Relaxed structures from a DFT study of an O vacancy near the interface of amorphous HfO2 on amorphous In2O3

They can include metastable forms and reference structures, such as a clean host or a free molecule. Learned potentials proposed many of the starting structures, and made any amorphous part.

A reaction's end (H2Hf40In52O157), relaxed in r2SCAN:
251
Lattice="11 0 0 0 11 0 0 0 26.2338" pbc="T T T"
O 10.891 9.502 0.022
O 9.53 7.148 0.231
Hf 7.731 8.172 0.204
O 5.862 9.489 0.233
Hf 5.59 5.506 0.333
O 0.025 4.598 0.417
O 3.913 6.488 0.535
In 9.857 0.261 0.594
O 1.091 0.829 0.568
In 1.829 5.736 0.567
O 7.751 0.888 0.72
O 2.739 3.703 0.989
O 2.822 9.671 1.122
In 5.75 0.357 1.377
In 0.789 2.934 1.437
In 4.375 8.317 1.454
O 3.795 1.28 1.585
O 6.53 7.219 1.661
O 8.684 9.338 1.673
O 9.934 1.988 1.868
In 10.725 8.344 1.934
In 7.959 2.858 2.04
O 5.59 4.62 2.1
O 1.495 7.243 2.096
In 2.148 0.144 2.463
O 6.115 2.027 2.622
In 4.196 3.074 2.698
O 1.036 4.75 2.931
O 8.289 4.72 3.003
O 0.229 10.177 3.119
O 5.639 10.132 3.178
O 1.392 1.943 3.284
In 7.492 9.122 3.333
O 4.26 7.495 3.406
In 6.54 5.905 3.454
In 10.174 5.313 3.643
O 9.974 7.426 3.729
In 2.375 6.422 3.796
In 10.31 1.37 3.892
O 8.271 1.944 4.057
O 3.492 4.504 4.162
In 6.357 0.929 4.541
O 7.139 7.544 4.542
O 2.721 10.541 4.495
O 4.362 2.002 4.633
O 10.423 3.37 4.718
In 1.574 3.579 4.696
In 4.258 9.037 4.862
O 7.898 10.378 4.93
In 0.856 9.606 5.121
O 2.256 8.01 5.299
O 6.492 4.938 5.386
In 8.349 3.53 5.51
O 1.266 5.546 5.631
O 10.687 0.425 5.701
O 9.294 5.445 5.736
In 8.959 7.465 5.657
In 4.805 3.713 5.802
In 3.233 0.873 6.134
O 5.147 10.728 6.122
O 6.729 2.348 6.185
O 1.801 2.453 6.408
O 10.37 8.83 6.483
O 4.681 7.961 6.647
In 8.985 10.506 6.656
O 4.234 5.29 7.048
In 2.652 6.665 6.991
In 10.813 4.909 7.12
In 6.062 6.31 7.093
O 7.626 7.792 7.235
O 9.688 3.062 7.445
In 0.344 1.48 7.547
O 4.228 2.399 7.471
O 1.902 10.819 7.514
In 5.998 1.313 7.795
In 5.768 9.293 7.877
O 7.409 10.71 8.069
O 1.678 4.846 8.226
O 10.149 6.491 8.408
O 10.12 10.972 8.419
O 1.74 7.597 8.588
In 0.184 8.975 8.584
O 7.239 5.087 8.655
In 3.034 3.418 8.864
O 4.671 10.911 8.893
In 8.205 7.021 9.178
O 5.974 7.629 9.164
In 8.659 3.473 9.308
H 4.289 4.865 9.342
O 1.492 1.989 9.426
In 2.584 0.086 9.549
O 6.765 2.314 9.476
In 0.819 5.975 9.776
O 9.396 8.755 9.785
O 10.435 4.322 10
In 8.601 10.784 10
In 5.821 4.188 10.151
O 1.175 9.79 10.339
O 9.316 1.783 10.647
O 4.216 2.685 10.625
In 5.411 0.794 10.743
O 6.636 10.045 10.82
In 0.298 2.804 11.096
In 5.709 8.096 11.166
O 7.623 4.228 11.327
O 3.663 7.426 11.333
O 1.835 4.762 11.424
O 7.758 7.156 11.353
O 3.49 0.187 11.491
H 5.466 5.594 11.533
O 0.48 7.138 11.482
In 2.023 8.659 11.843
In 9.635 8.236 11.866
O 8.934 10.275 12.102
In 3.667 5.476 12.151
O 6.531 1.266 12.433
In 8.2 2.522 12.368
In 3.327 2.017 12.617
O 1.185 1.835 12.748
O 10.197 3.773 12.833
In 7.876 5.649 12.894
In 0.324 5.548 12.974
In 7.032 10.352 13.147
O 4.391 3.731 13.203
O 5.778 8.71 13.188
O 0.164 9.045 13.309
O 9.559 6.772 13.451
O 3.054 8.991 13.604
In 10.158 10.811 13.699
O 9.274 1.657 13.967
O 7.248 3.571 14.137
O 4.007 6.14 14.206
O 1.489 4.212 14.288
O 3.747 1.052 14.485
Hf 0.212 2.719 14.504
O 6.683 6.059 14.535
O 8.786 9.372 14.678
In 2.275 10.537 14.707
Hf 5.382 4.332 14.844
O 0.856 6.608 14.773
Hf 4.521 8.163 14.759
O 6.915 0.412 15.1
O 0.522 0.619 15.089
Hf 10.509 8.062 15.181
Hf 7.98 2.279 15.598
O 9.714 3.655 15.64
Hf 2.435 5.596 15.582
O 1.211 9.007 15.735
O 6.236 8.498 15.817
O 3.584 3.928 15.958
O 3.872 9.84 16.045
Hf 4.923 0.694 16.152
O 5.921 2.676 16.22
O 9.231 6.563 16.25
Hf 7.168 6.883 16.44
O 3.366 7.279 16.37
O 9.161 0.864 16.534
O 0.95 2.505 16.547
Hf 8.062 10.112 16.488
O 5.715 5.416 16.713
O 10.037 9.405 16.904
Hf 9.42 4.771 17.268
Hf 0.114 0.859 17.379
O 1.73 5.129 17.397
Hf 2.273 8.638 17.379
O 6.249 10.785 17.449
O 8.051 3.275 17.465
O 3.653 1.233 17.585
Hf 2.583 3.187 17.653
O 7.833 8.411 17.759
O 1.495 10.497 17.928
Hf 6.264 4.046 18.015
O 0.676 7.562 18.107
O 7.671 5.665 18.239
O 4.423 3.485 18.555
O 10.618 4.511 18.785
Hf 9.936 8.684 18.82
O 8.479 10.443 18.791
O 1.507 1.762 18.937
O 10.091 1.621 19.012
Hf 6.567 9.743 19.112
O 3.199 9.124 19.188
Hf 2.934 0.231 19.376
Hf 1.219 5.898 19.372
O 5.845 7.905 19.367
O 2.146 3.965 19.643
O 3.157 6.338 19.577
O 9.074 7.245 19.894
O 4.979 10.804 19.895
Hf 0.249 2.994 20.129
O 6.146 4.528 20.079
Hf 7.159 6.463 20.207
O 10.492 9.965 20.257
Hf 8.954 0.648 20.411
Hf 4.1 3.725 20.527
Hf 4.04 7.739 20.507
O 7.213 1.849 20.577
O 0.515 7.491 20.636
O 3.666 1.763 20.784
O 7.199 10.284 21.042
O 0.297 4.972 21.18
O 1.935 10.807 21.195
O 9.594 2.536 21.322
O 8.441 5.184 21.279
Hf 5.642 0.827 21.54
O 5.494 6.711 21.5
Hf 0.859 9.158 21.736
Hf 7.461 3.537 21.82
Hf 9.909 6.581 21.835
O 1.102 2.529 21.988
O 3.207 4.768 21.988
O 7.817 7.637 21.984
O 2.794 8.12 22.038
O 5.385 2.896 22.141
O 9.326 0.175 22.361
O 10.027 8.574 22.638
O 4.265 10.966 22.718
Hf 2.478 1.107 22.822
Hf 8.06 9.604 22.875
Hf 1.324 4.491 23.023
O 6.472 4.823 23.187
O 0.662 6.507 23.207
Hf 10.239 1.838 23.272
Hf 6.507 6.84 23.375
O 6.791 0.358 23.496
O 8.21 2.798 23.49
Hf 4.453 4.435 23.619
O 6.178 8.87 23.621
O 0.812 0.642 23.792
O 3.011 2.854 23.818
O 1.174 9.081 23.82
O 9.217 6.321 23.879
O 10.752 3.711 24
O 4.579 6.472 23.959
Hf 2.645 7.348 23.998
O 2.512 5.266 24.509
Hf 5.044 10.335 24.523
Hf 10.492 7.909 24.68
O 8.6 9.054 24.796
O 3.143 0.449 24.862
O 3.553 8.941 24.899
O 9.375 1.159 25.002
Hf 7.45 1.813 25.098
In 9.425 4.825 25.363
O 6.899 6.587 25.419
O 5.001 3.912 25.505
O 5.502 1.156 25.572
O 1.31 7.418 25.604
Hf 1.816 10.09 25.587
In 3.559 2.26 25.877
O 7.866 3.626 26.179

A reaction's end (H2Hf40In52O157), relaxed in r2SCAN:
251
Lattice="11 0 0 0 11 0 0 0 26.2338" pbc="T T T"
O 9.522 7.14 0.216
Hf 7.704 8.152 0.175
O 5.887 9.478 0.152
Hf 5.556 5.514 0.299
O 10.992 4.596 0.387
In 1.824 5.709 0.524
O 3.894 6.508 0.534
In 9.834 0.242 0.647
O 1.046 0.829 0.559
O 7.717 0.892 0.743
O 2.706 3.689 0.971
O 2.796 9.655 1.094
In 5.707 0.336 1.353
In 0.745 2.921 1.399
In 4.388 8.34 1.489
O 3.762 1.274 1.566
O 6.468 7.191 1.587
O 8.651 9.344 1.613
In 10.718 8.315 1.849
O 9.877 2.02 1.899
In 7.881 2.875 2.035
O 1.487 7.207 2.046
O 5.595 4.569 2.05
In 2.105 0.133 2.435
O 6.085 1.952 2.668
In 4.194 3.049 2.677
O 0.959 4.705 2.896
O 5.438 9.922 2.98
O 0.173 10.165 3.008
O 8.16 4.698 3.15
O 1.325 1.932 3.276
In 7.418 9.223 3.253
O 4.292 7.339 3.428
In 6.27 6.005 3.451
In 10.111 5.343 3.571
In 2.339 6.391 3.739
O 10.019 7.45 3.681
In 10.254 1.474 3.939
O 8.223 2.023 4.102
O 3.498 4.477 4.13
O 7.099 7.616 4.418
O 2.64 10.542 4.479
In 6.329 0.996 4.645
In 1.589 3.56 4.626
O 4.339 1.98 4.655
In 4.191 8.994 4.818
O 10.414 3.456 4.877
O 7.813 10.447 4.882
In 0.74 9.559 4.982
O 2.205 8.024 5.201
In 8.138 3.734 5.337
O 6.312 5.063 5.413
O 1.311 5.56 5.532
In 8.875 7.568 5.529
O 10.674 0.456 5.69
O 9.194 5.55 5.668
In 4.747 3.692 5.83
In 3.202 0.831 6.129
O 5.069 10.623 6.079
O 6.684 2.452 6.274
O 1.854 2.539 6.423
O 10.305 8.867 6.455
In 8.943 10.552 6.63
O 4.539 7.886 6.666
In 10.777 4.831 6.835
In 2.589 6.721 6.92
O 7.509 7.904 7.102
O 4.095 5.166 7.223
In 5.931 6.316 7.201
In 0.31 1.593 7.52
O 4.215 2.295 7.511
O 1.862 10.891 7.615
O 9.797 3.134 7.66
In 5.674 9.366 7.82
In 6.064 1.472 8.015
O 1.475 4.986 8.146
O 7.385 10.786 8.089
O 10.096 0.086 8.412
O 1.555 7.685 8.445
In 2.96 3.634 8.519
O 9.818 5.994 8.47
In 0.408 9.381 8.524
O 7.2 5.141 8.691
In 8.207 7.266 8.967
O 4.706 10.922 9.046
O 5.968 7.693 9.115
O 1.513 2.163 9.34
In 8.996 4.014 9.41
In 2.685 0.362 9.589
In 0.609 6.177 9.584
O 9.609 8.744 9.693
O 6.498 2.282 9.881
In 8.624 10.826 9.975
O 4.062 4.355 10.103
In 6.069 4.333 10.277
O 1.389 9.954 10.413
O 9.374 1.947 10.612
O 10.638 4.578 10.602
O 6.695 9.944 10.901
In 5.476 0.703 10.978
In 0.411 2.715 11.057
O 7.911 7.164 11.14
In 5.705 8.006 11.166
H 7.881 6.199 11.319
O 3.645 7.397 11.301
O 3.506 1.146 11.403
O 7.837 4.408 11.478
H 5.676 5.879 11.528
O 0.661 7.069 11.46
In 9.789 8.215 11.779
O 1.983 4.213 11.881
In 3.746 5.402 11.947
In 2.065 8.636 11.859
O 9.079 10.249 11.999
In 8.203 2.465 12.315
O 6.689 1.101 12.581
O 0.824 1.641 12.834
In 0.458 5.411 12.844
In 2.964 2.44 13.017
O 4.616 3.733 13.076
O 10.055 3.902 13.186
O 5.847 8.603 13.186
In 7.231 10.174 13.219
O 0.251 9.05 13.261
O 9.646 6.85 13.392
In 10.399 10.948 13.443
O 3.17 9.146 13.528
In 8.397 5.208 13.558
O 9.217 1.592 14.003
O 7.254 3.468 14.18
O 4.041 6.094 14.164
O 1.557 3.931 14.4
O 3.62 1.135 14.585
O 6.799 5.967 14.609
O 8.821 9.377 14.628
Hf 0.075 2.667 14.679
O 0.872 6.466 14.677
Hf 4.526 8.137 14.718
Hf 5.4 4.332 14.831
In 2.264 10.519 14.778
Hf 10.525 8.027 15.095
O 6.896 0.336 15.163
O 0.482 0.55 15.195
Hf 2.461 5.536 15.554
Hf 7.922 2.163 15.658
O 9.6 3.623 15.732
O 1.25 8.881 15.681
O 6.216 8.438 15.803
O 3.624 3.881 15.928
O 3.888 9.803 16.029
Hf 4.915 0.651 16.161
O 5.898 2.627 16.23
O 9.209 6.476 16.207
O 3.374 7.227 16.333
Hf 7.14 6.843 16.482
Hf 8.087 10.055 16.478
O 9.143 0.816 16.594
O 0.847 2.472 16.654
O 5.681 5.392 16.738
O 10.054 9.327 16.872
Hf 0.092 0.764 17.426
Hf 9.351 4.732 17.36
O 1.767 5.075 17.378
Hf 2.273 8.552 17.376
O 7.999 3.203 17.544
O 6.246 10.733 17.469
O 3.653 1.18 17.605
Hf 2.566 3.125 17.652
O 7.849 8.366 17.75
O 1.522 10.422 17.887
Hf 6.22 4.002 18.025
O 0.68 7.49 18.093
O 7.644 5.623 18.262
O 4.394 3.428 18.559
O 10.624 4.47 18.798
Hf 9.937 8.622 18.807
O 8.498 10.379 18.793
O 10.08 1.581 19.038
O 1.507 1.679 18.962
Hf 6.576 9.688 19.109
O 3.194 9.058 19.173
O 5.847 7.844 19.344
Hf 2.94 0.164 19.377
Hf 1.226 5.839 19.366
O 2.135 3.902 19.63
O 3.163 6.28 19.562
O 9.064 7.193 19.879
O 4.974 10.723 19.91
Hf 0.247 2.935 20.142
O 6.118 4.48 20.086
Hf 7.143 6.414 20.228
O 10.516 9.915 20.224
Hf 8.943 0.605 20.417
Hf 4.092 3.668 20.531
Hf 4.039 7.688 20.494
O 7.209 1.803 20.578
O 0.511 7.429 20.612
O 3.673 1.705 20.775
O 7.206 10.244 21.03
O 0.302 4.915 21.18
O 1.937 10.753 21.195
O 9.586 2.489 21.341
O 8.444 5.123 21.256
Hf 5.636 0.776 21.541
O 5.48 6.673 21.5
Hf 0.858 9.102 21.712
Hf 7.462 3.485 21.822
Hf 9.91 6.525 21.819
O 1.101 2.474 21.984
O 3.2 4.73 21.976
O 7.81 7.582 21.965
O 2.788 8.065 22.018
O 5.378 2.847 22.145
O 9.334 0.121 22.357
O 10.019 8.523 22.603
O 4.254 10.929 22.709
Hf 2.474 1.06 22.819
Hf 8.052 9.558 22.856
Hf 1.323 4.443 23.022
O 6.467 4.79 23.16
O 0.657 6.463 23.192
Hf 10.23 1.783 23.292
Hf 6.504 6.807 23.373
O 6.788 0.321 23.483
O 8.208 2.771 23.505
Hf 4.454 4.398 23.606
O 6.158 8.835 23.574
O 0.811 0.601 23.808
O 2.993 2.827 23.8
O 1.164 9.045 23.786
O 9.211 6.277 23.853
O 10.753 3.658 23.995
O 4.581 6.431 23.974
Hf 2.638 7.318 23.985
O 2.506 5.236 24.503
Hf 5.038 10.296 24.517
Hf 10.48 7.878 24.653
O 8.579 8.996 24.755
O 3.137 0.426 24.854
O 3.534 8.92 24.864
O 9.357 1.106 25.017
Hf 7.438 1.776 25.103
In 9.398 4.78 25.326
O 6.918 6.534 25.39
O 4.982 3.889 25.49
O 5.485 1.139 25.555
O 1.295 7.401 25.577
Hf 1.792 10.069 25.555
In 3.535 2.247 25.86
O 7.85 3.597 26.175
O 10.867 9.495 26.2

A reaction's end (H2Hf40In52O157), relaxed in r2SCAN:
251
Lattice="11 0 0 0 11 0 0 0 26.2338" pbc="T T T"
O 10.883 9.484 -0.001
O 9.525 7.133 0.236
Hf 7.714 8.154 0.208
O 5.86 9.473 0.216
Hf 5.545 5.509 0.314
O 0.01 4.581 0.397
O 3.876 6.497 0.527
In 9.853 0.237 0.622
O 1.077 0.819 0.56
In 1.807 5.718 0.599
O 7.745 0.864 0.73
O 2.727 3.687 0.982
O 2.814 9.662 1.111
In 5.742 0.338 1.374
In 0.774 2.913 1.412
In 4.364 8.311 1.478
O 3.787 1.266 1.578
O 6.48 7.218 1.647
O 8.664 9.313 1.667
O 9.914 1.992 1.874
In 10.706 8.321 1.908
In 7.935 2.865 2.026
O 5.565 4.609 2.073
O 1.492 7.248 2.105
In 2.136 0.133 2.453
O 6.104 2.015 2.623
In 4.193 3.057 2.691
O 1.008 4.743 2.899
O 8.254 4.746 2.946
O 0.186 10.188 3.05
O 5.609 10.111 3.17
O 1.373 1.934 3.28
In 7.476 9.122 3.34
In 6.487 5.91 3.441
O 4.257 7.452 3.429
In 10.134 5.326 3.599
In 2.357 6.413 3.804
O 10.016 7.457 3.765
In 10.287 1.401 3.9
O 8.248 1.983 4.069
O 3.504 4.463 4.179
In 6.338 0.913 4.537
O 7.128 7.533 4.538
O 2.666 10.505 4.488
O 4.344 1.926 4.643
In 1.578 3.572 4.653
O 10.432 3.398 4.773
In 4.217 8.989 4.892
O 7.872 10.406 4.922
In 0.763 9.53 5.015
O 2.23 8.01 5.315
O 6.399 4.91 5.373
In 8.277 3.522 5.522
O 9.188 5.45 5.639
O 1.293 5.551 5.58
O 10.7 0.434 5.687
In 8.933 7.484 5.694
In 4.782 3.62 5.826
In 3.179 0.808 6.122
O 6.679 2.304 6.236
O 5.077 10.613 6.2
O 1.852 2.533 6.449
O 10.349 8.859 6.496
In 8.977 10.521 6.65
O 4.599 7.812 6.691
In 10.746 4.893 6.943
In 2.608 6.68 7.023
In 6.021 6.226 7.071
O 7.527 7.782 7.239
O 4.158 5.096 7.254
O 9.656 3.051 7.421
In 0.316 1.538 7.505
O 4.201 2.244 7.536
O 1.851 10.859 7.611
In 5.963 1.17 7.822
In 5.735 9.174 7.92
O 7.404 10.627 8.091
O 1.488 4.975 8.176
O 10.009 6.404 8.245
O 10.108 0.053 8.427
In 2.909 3.566 8.5
O 7.277 5 8.535
O 1.68 7.653 8.624
In 0.362 9.242 8.572
O 4.676 10.782 9.066
In 8.224 7.039 9.156
O 5.979 7.49 9.235
In 8.69 3.423 9.277
O 1.445 2.154 9.363
In 2.637 0.327 9.578
O 6.612 2.185 9.577
In 0.575 6.077 9.678
O 9.54 8.743 9.753
In 5.956 4.181 9.932
In 8.626 10.738 9.981
O 10.266 4.446 10.127
O 3.998 4.333 10.16
O 1.355 9.949 10.459
O 9.302 1.808 10.658
In 5.533 0.691 10.87
O 6.739 9.959 10.85
In 0.283 2.904 11.04
In 5.82 8.076 11.213
O 3.568 1.178 11.305
O 7.886 7.074 11.346
O 7.495 4.206 11.352
O 3.763 7.332 11.401
O 1.603 4.634 11.526
O 0.535 7.135 11.475
In 9.69 8.241 11.846
In 2.076 8.572 11.824
In 3.508 5.353 11.957
H 5.9 5.76 12.038
O 9.036 10.279 12.081
In 8.152 2.485 12.38
O 6.62 1.107 12.549
O 0.882 1.749 12.739
H 5.714 6.106 12.681
In 8.169 5.496 12.943
In 3.031 2.265 13.007
O 9.956 3.96 12.958
In 0.339 5.547 13.003
O 4.447 3.776 13.056
O 5.839 8.685 13.218
In 10.534 0.056 13.264
O 0.225 9.098 13.309
In 7.238 10.236 13.304
O 9.646 6.879 13.493
O 3.131 9.135 13.514
O 9.273 1.625 13.983
O 7.2 3.48 14.135
O 1.544 4.02 14.236
O 4.057 6.112 14.18
O 6.864 5.98 14.52
O 3.654 1.079 14.585
Hf 0.079 2.724 14.634
Hf 4.498 8.156 14.735
O 8.736 9.294 14.738
Hf 5.416 4.345 14.806
O 0.885 6.532 14.776
In 2.252 10.488 14.8
O 0.51 0.608 15.103
Hf 10.503 8.099 15.145
O 6.927 0.401 15.173
Hf 7.947 2.255 15.63
Hf 2.479 5.558 15.566
O 9.646 3.693 15.682
O 1.249 8.911 15.74
O 6.152 8.417 15.834
O 3.603 3.872 15.896
O 3.887 9.817 16.044
Hf 4.936 0.666 16.186
O 5.911 2.663 16.237
O 9.299 6.578 16.288
O 3.366 7.24 16.349
Hf 7.2 6.877 16.392
Hf 8.117 10.141 16.517
O 9.164 0.905 16.583
O 0.88 2.493 16.586
O 5.724 5.411 16.648
O 10.112 9.499 16.932
Hf 9.389 4.793 17.329
Hf 0.106 0.776 17.397
O 1.776 5.093 17.383
Hf 2.284 8.564 17.419
O 8.027 3.268 17.503
O 6.247 10.743 17.468
O 3.686 1.218 17.619
Hf 2.574 3.144 17.649
O 7.875 8.409 17.724
O 1.571 10.459 17.883
Hf 6.238 4.052 17.99
O 0.677 7.526 18.133
O 7.642 5.675 18.22
O 4.399 3.507 18.536
O 10.631 4.482 18.79
Hf 9.931 8.65 18.808
O 8.481 10.418 18.806
O 1.518 1.711 18.929
O 10.111 1.565 19.035
Hf 6.575 9.701 19.119
O 3.21 9.078 19.209
Hf 2.951 0.187 19.385
Hf 1.227 5.855 19.388
O 5.859 7.864 19.37
O 2.143 3.92 19.636
O 3.163 6.311 19.568
O 9.077 7.205 19.883
O 4.988 10.756 19.905
Hf 0.259 2.947 20.134
O 6.149 4.494 20.067
Hf 7.159 6.426 20.219
O 10.51 9.911 20.241
Hf 8.953 0.619 20.425
Hf 4.108 3.688 20.522
Hf 4.051 7.694 20.526
O 7.22 1.809 20.584
O 0.53 7.433 20.657
O 3.678 1.728 20.772
O 7.205 10.246 21.045
O 0.306 4.926 21.182
O 1.941 10.766 21.196
O 9.598 2.501 21.329
O 8.451 5.141 21.268
Hf 5.65 0.788 21.549
O 5.501 6.668 21.512
Hf 0.867 9.112 21.738
Hf 7.471 3.497 21.821
Hf 9.913 6.541 21.839
O 1.107 2.482 21.984
O 3.214 4.734 21.972
O 7.822 7.598 21.976
O 2.8 8.069 22.05
O 5.391 2.862 22.136
O 9.34 0.13 22.363
O 10.028 8.535 22.633
O 4.265 10.932 22.714
Hf 2.484 1.071 22.824
Hf 8.06 9.566 22.874
Hf 1.329 4.452 23.027
O 6.483 4.787 23.182
O 0.645 6.458 23.221
Hf 10.242 1.795 23.283
Hf 6.533 6.8 23.39
O 6.793 0.319 23.488
O 8.216 2.753 23.488
Hf 4.46 4.406 23.61
O 6.174 8.831 23.611
O 0.821 0.601 23.8
O 3.01 2.827 23.807
O 1.174 9.039 23.818
O 9.191 6.289 23.872
O 10.754 3.669 23.995
O 4.601 6.435 23.985
Hf 2.648 7.312 24.018
O 2.524 5.234 24.494
Hf 5.045 10.299 24.526
Hf 10.487 7.877 24.682
O 8.586 9.011 24.788
O 3.148 0.427 24.858
O 3.546 8.918 24.894
O 9.377 1.112 25.007
Hf 7.454 1.774 25.101
In 9.411 4.788 25.347
O 6.91 6.547 25.428
O 4.993 3.89 25.498
O 5.503 1.131 25.564
O 1.299 7.379 25.606
Hf 1.806 10.076 25.574
In 3.559 2.242 25.872
O 7.868 3.58 26.157

A reaction's end (H2Hf40In52O157), relaxed in r2SCAN:
251
Lattice="11 0 0 0 11 0 0 0 26.2338" pbc="T T T"
O 9.523 7.131 0.222
Hf 7.711 8.158 0.207
O 5.86 9.478 0.205
Hf 5.557 5.513 0.32
O 0.02 4.587 0.387
O 3.883 6.499 0.512
In 9.852 0.247 0.622
O 1.075 0.826 0.556
In 1.814 5.725 0.59
O 7.746 0.87 0.724
O 2.731 3.694 0.977
O 2.811 9.671 1.102
In 5.744 0.344 1.372
In 0.776 2.924 1.413
In 4.36 8.316 1.466
O 3.789 1.272 1.572
O 6.479 7.209 1.627
O 8.668 9.316 1.659
O 9.913 2.003 1.873
In 10.715 8.329 1.904
In 7.936 2.88 2.032
O 5.572 4.612 2.078
O 1.502 7.254 2.089
In 2.137 0.143 2.449
O 6.109 2.018 2.618
In 4.198 3.061 2.69
O 1.012 4.747 2.894
O 8.264 4.769 2.925
O 0.187 10.198 3.041
O 5.609 10.117 3.16
O 1.375 1.944 3.277
In 7.485 9.155 3.339
In 6.495 5.92 3.443
O 4.263 7.455 3.413
In 10.14 5.331 3.601
In 2.36 6.421 3.793
O 10.04 7.463 3.757
In 10.286 1.414 3.901
O 8.249 2.008 4.073
O 3.51 4.473 4.172
In 6.342 0.93 4.55
O 7.147 7.549 4.511
O 2.67 10.523 4.483
O 4.358 1.94 4.637
In 1.585 3.582 4.653
O 10.439 3.405 4.779
In 4.221 9 4.869
O 7.874 10.427 4.931
In 0.768 9.55 5.011
O 2.232 8.023 5.293
O 6.42 4.934 5.387
In 8.296 3.533 5.545
O 9.203 5.465 5.64
O 1.297 5.562 5.57
O 10.698 0.448 5.687
In 8.949 7.5 5.67
In 4.801 3.642 5.815
In 3.201 0.815 6.122
O 6.701 2.315 6.249
O 5.091 10.611 6.18
O 1.859 2.544 6.448
O 10.359 8.875 6.49
O 4.6 7.824 6.664
In 8.973 10.526 6.663
In 10.758 4.916 6.953
In 2.619 6.699 7.002
In 6.024 6.253 7.099
O 4.163 5.117 7.237
O 7.549 7.821 7.203
O 9.651 3.085 7.444
In 0.319 1.558 7.5
O 4.216 2.246 7.489
O 1.869 10.867 7.613
In 6 1.262 7.889
In 5.721 9.228 7.871
O 1.51 4.998 8.166
O 10.034 6.435 8.249
O 7.407 10.664 8.16
O 10.124 0.068 8.412
In 2.925 3.567 8.452
O 7.261 5.056 8.597
O 1.701 7.682 8.606
In 0.378 9.264 8.557
In 8.238 7.082 9.119
O 4.707 10.833 9.067
O 5.987 7.551 9.157
O 1.465 2.159 9.349
In 8.685 3.471 9.315
In 2.646 0.336 9.583
O 6.608 2.267 9.644
In 0.616 6.109 9.671
O 9.532 8.78 9.738
In 8.659 10.775 9.979
O 3.983 4.157 10.141
In 5.975 4.334 10.107
O 10.318 4.471 10.117
O 1.325 9.989 10.473
O 9.359 1.808 10.655
In 5.536 0.692 10.887
In 0.341 2.942 11.017
O 6.595 9.854 11.108
In 5.77 7.874 11.186
O 7.666 4.176 11.329
O 7.913 7.069 11.322
O 3.561 1.098 11.357
O 3.668 7.402 11.367
O 1.674 4.673 11.549
H 5.604 5.782 11.502
O 0.532 7.167 11.464
In 9.689 8.241 11.82
In 3.632 5.377 11.872
In 2.052 8.63 11.856
O 9.045 10.29 12.06
In 8.202 2.47 12.37
O 6.639 1.141 12.553
O 0.907 1.775 12.723
In 8.176 5.489 12.91
In 3.047 2.274 12.996
O 10.018 3.953 12.977
In 0.371 5.566 12.976
O 4.456 3.773 13.065
In 10.578 0.098 13.181
In 7.232 10.232 13.249
O 5.959 8.367 13.322
O 0.235 9.128 13.304
O 9.653 6.883 13.474
O 3.216 9.176 13.529
H 6.504 7.621 13.709
O 9.274 1.619 13.977
O 7.225 3.571 14.139
O 4.036 6.116 14.231
O 1.552 4.026 14.255
O 6.855 6.124 14.428
O 3.655 1.08 14.592
Hf 0.076 2.739 14.617
O 8.654 9.232 14.727
Hf 5.398 4.4 14.769
O 0.886 6.554 14.759
In 2.24 10.508 14.804
Hf 4.367 8.136 14.888
O 6.91 0.389 15.14
O 0.495 0.619 15.076
Hf 10.492 8.102 15.126
Hf 7.934 2.272 15.604
Hf 2.445 5.526 15.56
O 9.642 3.686 15.686
O 1.249 8.914 15.729
O 3.617 3.884 15.905
O 6.069 8.394 15.874
O 3.824 9.829 16.119
Hf 4.925 0.698 16.192
O 5.907 2.66 16.215
O 9.302 6.574 16.274
Hf 7.219 6.901 16.393
O 3.311 7.222 16.413
Hf 8.104 10.16 16.494
O 9.144 0.919 16.568
O 0.88 2.496 16.581
O 5.765 5.423 16.604
O 10.089 9.495 16.892
Hf 9.386 4.791 17.327
Hf 0.085 0.804 17.389
O 1.74 5.085 17.38
O 8.015 3.273 17.492
Hf 2.232 8.59 17.452
O 6.244 10.758 17.451
O 3.673 1.234 17.626
Hf 2.565 3.152 17.66
O 7.859 8.424 17.704
O 1.521 10.473 17.906
Hf 6.234 4.065 17.971
O 0.638 7.532 18.135
O 7.641 5.689 18.206
O 4.396 3.528 18.529
O 10.614 4.487 18.798
Hf 9.905 8.669 18.794
O 8.475 10.428 18.79
O 1.507 1.729 18.931
O 10.098 1.581 19.028
Hf 6.563 9.718 19.109
O 3.185 9.1 19.22
Hf 2.937 0.205 19.394
Hf 1.212 5.862 19.393
O 5.851 7.881 19.36
O 3.143 6.338 19.549
O 2.141 3.934 19.637
O 9.063 7.229 19.872
O 4.982 10.77 19.897
O 6.15 4.504 20.049
Hf 0.251 2.957 20.14
Hf 7.152 6.438 20.215
O 10.495 9.918 20.235
Hf 8.947 0.625 20.421
Hf 4.111 3.698 20.52
Hf 4.043 7.706 20.521
O 7.216 1.818 20.576
O 0.525 7.437 20.661
O 3.671 1.74 20.767
O 7.204 10.255 21.032
O 0.301 4.933 21.181
O 1.925 10.784 21.196
O 9.591 2.508 21.325
O 8.45 5.151 21.252
Hf 5.648 0.797 21.548
O 5.493 6.677 21.497
Hf 0.857 9.122 21.733
Hf 7.47 3.507 21.813
Hf 9.906 6.551 21.838
O 1.102 2.493 21.985
O 3.212 4.744 21.964
O 7.816 7.604 21.97
O 2.793 8.083 22.042
O 5.389 2.872 22.126
O 9.335 0.14 22.358
O 10.022 8.545 22.626
O 4.257 10.943 22.707
Hf 2.478 1.082 22.827
Hf 8.054 9.576 22.87
Hf 1.325 4.461 23.028
O 6.477 4.801 23.163
O 0.641 6.467 23.218
Hf 10.234 1.806 23.284
Hf 6.525 6.813 23.386
O 6.785 0.33 23.475
O 8.207 2.761 23.481
Hf 4.456 4.419 23.607
O 6.164 8.844 23.593
O 0.815 0.615 23.805
O 3.007 2.839 23.802
O 1.168 9.052 23.81
O 9.189 6.297 23.862
O 10.745 3.682 23.989
O 4.592 6.45 23.964
Hf 2.644 7.325 24.011
O 2.523 5.245 24.488
Hf 5.041 10.309 24.521
Hf 10.483 7.887 24.677
O 8.577 9.014 24.779
O 3.146 0.439 24.854
O 3.542 8.93 24.886
O 9.373 1.123 25.005
Hf 7.451 1.791 25.104
In 9.411 4.811 25.355
O 6.908 6.553 25.414
O 5 3.9 25.489
O 5.503 1.139 25.558
O 1.297 7.39 25.598
Hf 1.801 10.089 25.571
In 3.562 2.252 25.87
O 7.867 3.594 26.155
O 10.877 9.491 26.224
